Relaxed structures: P63/mmc Re(10-10) on I4/mmm Pr2O2Te(103)

6 cells of Re(10-10) on 2 of Pr2O2Te(103), with [1-210] along [010]; the film is strained by +3.5% and −4.3% in the plane and +0.7% along its normal. The learned potential PET-MAD placed the film on the substrate, for up to three pairs of terminations. DFT then relaxed up to 6 Å on each side of the interface, with the rest of the substrate held and the rest of the film rigid, and the same atoms of each slab alone.

The interface (O28Pr28Re60Te14), relaxed in r2SCAN+rVV10:
130
Lattice="-8.1568 0 0 -2.0392 -8.9149 0 0 0 44.8" pbc="T T F"
O -8.155 -4.906 6.673
O -4.077 -4.906 6.673
Pr -8.159 -7.173 7.366
Pr -4.081 -7.173 7.366
Pr -6.122 -4.035 7.384
Pr -2.044 -4.035 7.384
Te -8.163 -1.065 7.355
Te -4.085 -1.065 7.355
O -6.118 -6.265 8.12
O -2.04 -6.265 8.12
O -8.156 -7.605 9.633
O -4.078 -7.605 9.633
Te -8.157 -3.864 10.321
Te -4.078 -3.864 10.321
Pr -6.12 -0.999 10.25
Pr -2.041 -0.999 10.25
Pr -6.118 -6.749 10.475
Pr -2.04 -6.749 10.475
O -8.157 -0.095 11.106
O -4.079 -0.095 11.106
O -6.118 -1.478 12.606
O -2.039 -1.478 12.606
Te -8.157 -6.635 13.348
Te -4.078 -6.635 13.348
Pr -6.118 -3.736 13.279
Pr -2.039 -3.736 13.279
Pr -8.157 -0.619 13.417
Pr -4.078 -0.619 13.417
O -8.157 -2.877 14.089
O -4.078 -2.877 14.089
O -6.118 -4.277 15.572
O -2.039 -4.277 15.572
Pr -6.118 -6.535 16.245
Pr -2.039 -6.535 16.245
Te -6.118 -0.519 16.314
Te -2.039 -0.519 16.314
Pr -8.157 -3.417 16.383
Pr -4.078 -3.417 16.383
O -8.157 -5.676 17.056
O -4.078 -5.676 17.056
O -6.118 -7.075 18.539
O -2.039 -7.075 18.539
Pr -8.157 -0.419 19.212
Pr -4.078 -0.419 19.212
Pr -8.157 -6.216 19.35
Pr -4.078 -6.216 19.35
Te -6.118 -3.317 19.281
Te -2.039 -3.317 19.281
O -8.157 -8.475 20.022
O -4.078 -8.475 20.022
O -4.077 -0.955 21.503
O -8.152 -0.948 21.519
Te -6.122 -6.094 22.247
Pr -8.158 -3.215 22.221
Pr -4.074 -3.22 22.215
Pr -6.108 -0.089 22.311
Pr -2.041 -0.088 22.308
Te -2.046 -6.148 22.364
O -6.116 -2.336 22.994
O -2.036 -2.326 22.992
O -8.187 -3.755 24.512
O -4.051 -3.771 24.499
Te -6.089 -8.843 25.106
Pr -4.078 -6.051 25.208
Pr -8.185 -6.022 25.195
Pr -6.099 -2.831 25.319
Pr -2.055 -2.786 25.338
Te -8.062 -0.01 25.366
O -6.124 -5.18 25.845
O -2.073 -5.067 26.22
Re -6.161 -5.002 27.828
Re -3.813 -0.369 27.827
Re -1.102 -0.334 27.847
Re -8.931 -4.787 27.943
Re -3.401 -4.752 27.946
Re -6.56 -0.391 27.875
Re -7.595 -2.725 28.628
Re -4.875 -2.687 28.622
Re -7.474 -7.052 28.669
Re -4.696 -7.074 28.665
Re -1.995 -7.064 28.726
Re -2.177 -2.491 28.713
Re -7.892 -0.382 30.13
Re -2.087 -4.804 30.215
Re -5.162 -0.406 30.18
Re -7.517 -4.844 30.281
Re -4.817 -4.827 30.263
Re -2.464 -0.347 30.286
Re -8.735 -7.107 31.05
Re -6.03 -7.093 31.028
Re -3.299 -7.048 31.045
Re -6.322 -2.603 31.035
Re -3.609 -2.613 31.043
Re -0.866 -2.607 31.083
Re -8.893 -4.842 32.632
Re -6.172 -4.838 32.636
Re -3.458 -4.833 32.636
Re -6.521 -0.381 32.609
Re -3.804 -0.373 32.637
Re -1.076 -0.372 32.612
Re -7.361 -7.067 33.452
Re -4.642 -7.067 33.452
Re -1.923 -7.067 33.452
Re -7.701 -2.61 33.452
Re -4.982 -2.61 33.452
Re -2.263 -2.61 33.452
Re -7.531 -4.84 35.033
Re -4.812 -4.84 35.033
Re -2.094 -4.84 35.033
Re -7.871 -0.383 35.033
Re -5.152 -0.383 35.033
Re -2.433 -0.383 35.033
Re -8.72 -7.069 35.873
Re -6.001 -7.069 35.873
Re -3.283 -7.069 35.873
Re -6.341 -2.612 35.873
Re -3.622 -2.612 35.873
Re -0.904 -2.612 35.873
Re -8.892 -4.841 37.444
Re -6.173 -4.841 37.444
Re -3.454 -4.841 37.444
Re -6.513 -0.384 37.444
Re -3.794 -0.384 37.444
Re -1.075 -0.384 37.444
Re -7.362 -7.07 38.11
Re -4.643 -7.07 38.11
Re -1.924 -7.07 38.11
Re -7.702 -2.613 38.11
Re -4.983 -2.613 38.11
Re -2.264 -2.613 38.11

The strained slab of P63/mmc Re(10-10) alone (Re60), relaxed in r2SCAN+rVV10:
60
Lattice="-8.1568 0 0 -2.0392 -8.9149 0 0 0 24" pbc="T T F"
Re -8.878 -4.816 6.908
Re -6.159 -4.816 6.908
Re -3.44 -4.816 6.908
Re -6.499 -0.359 6.908
Re -3.78 -0.359 6.908
Re -1.061 -0.359 6.908
Re -7.349 -7.044 7.617
Re -4.63 -7.044 7.617
Re -1.912 -7.044 7.617
Re -7.689 -2.587 7.617
Re -4.97 -2.587 7.617
Re -2.251 -2.587 7.617
Re -7.519 -4.816 9.178
Re -4.8 -4.816 9.178
Re -2.081 -4.816 9.178
Re -7.858 -0.359 9.178
Re -5.139 -0.359 9.178
Re -2.421 -0.359 9.178
Re -8.709 -7.045 9.999
Re -5.99 -7.045 9.999
Re -3.271 -7.045 9.999
Re -6.329 -2.587 9.999
Re -3.611 -2.587 9.999
Re -0.892 -2.587 9.999
Re -8.878 -4.816 11.591
Re -6.159 -4.816 11.591
Re -3.44 -4.816 11.591
Re -6.499 -0.359 11.591
Re -3.78 -0.359 11.591
Re -1.061 -0.359 11.591
Re -7.349 -7.044 12.408
Re -4.63 -7.044 12.408
Re -1.911 -7.044 12.408
Re -7.689 -2.587 12.408
Re -4.97 -2.587 12.408
Re -2.251 -2.587 12.408
Re -7.519 -4.817 13.99
Re -4.8 -4.817 13.99
Re -2.081 -4.817 13.99
Re -7.859 -0.36 13.99
Re -5.14 -0.36 13.99
Re -2.421 -0.36 13.99
Re -8.708 -7.046 14.829
Re -5.989 -7.046 14.829
Re -3.27 -7.046 14.829
Re -6.329 -2.589 14.829
Re -3.61 -2.589 14.829
Re -0.891 -2.589 14.829
Re -8.88 -4.819 16.401
Re -6.161 -4.819 16.401
Re -3.442 -4.819 16.401
Re -6.5 -0.361 16.401
Re -3.782 -0.361 16.401
Re -1.063 -0.361 16.401
Re -7.349 -7.048 17.066
Re -4.63 -7.048 17.066
Re -1.911 -7.048 17.066
Re -7.689 -2.59 17.066
Re -4.97 -2.59 17.066
Re -2.251 -2.59 17.066
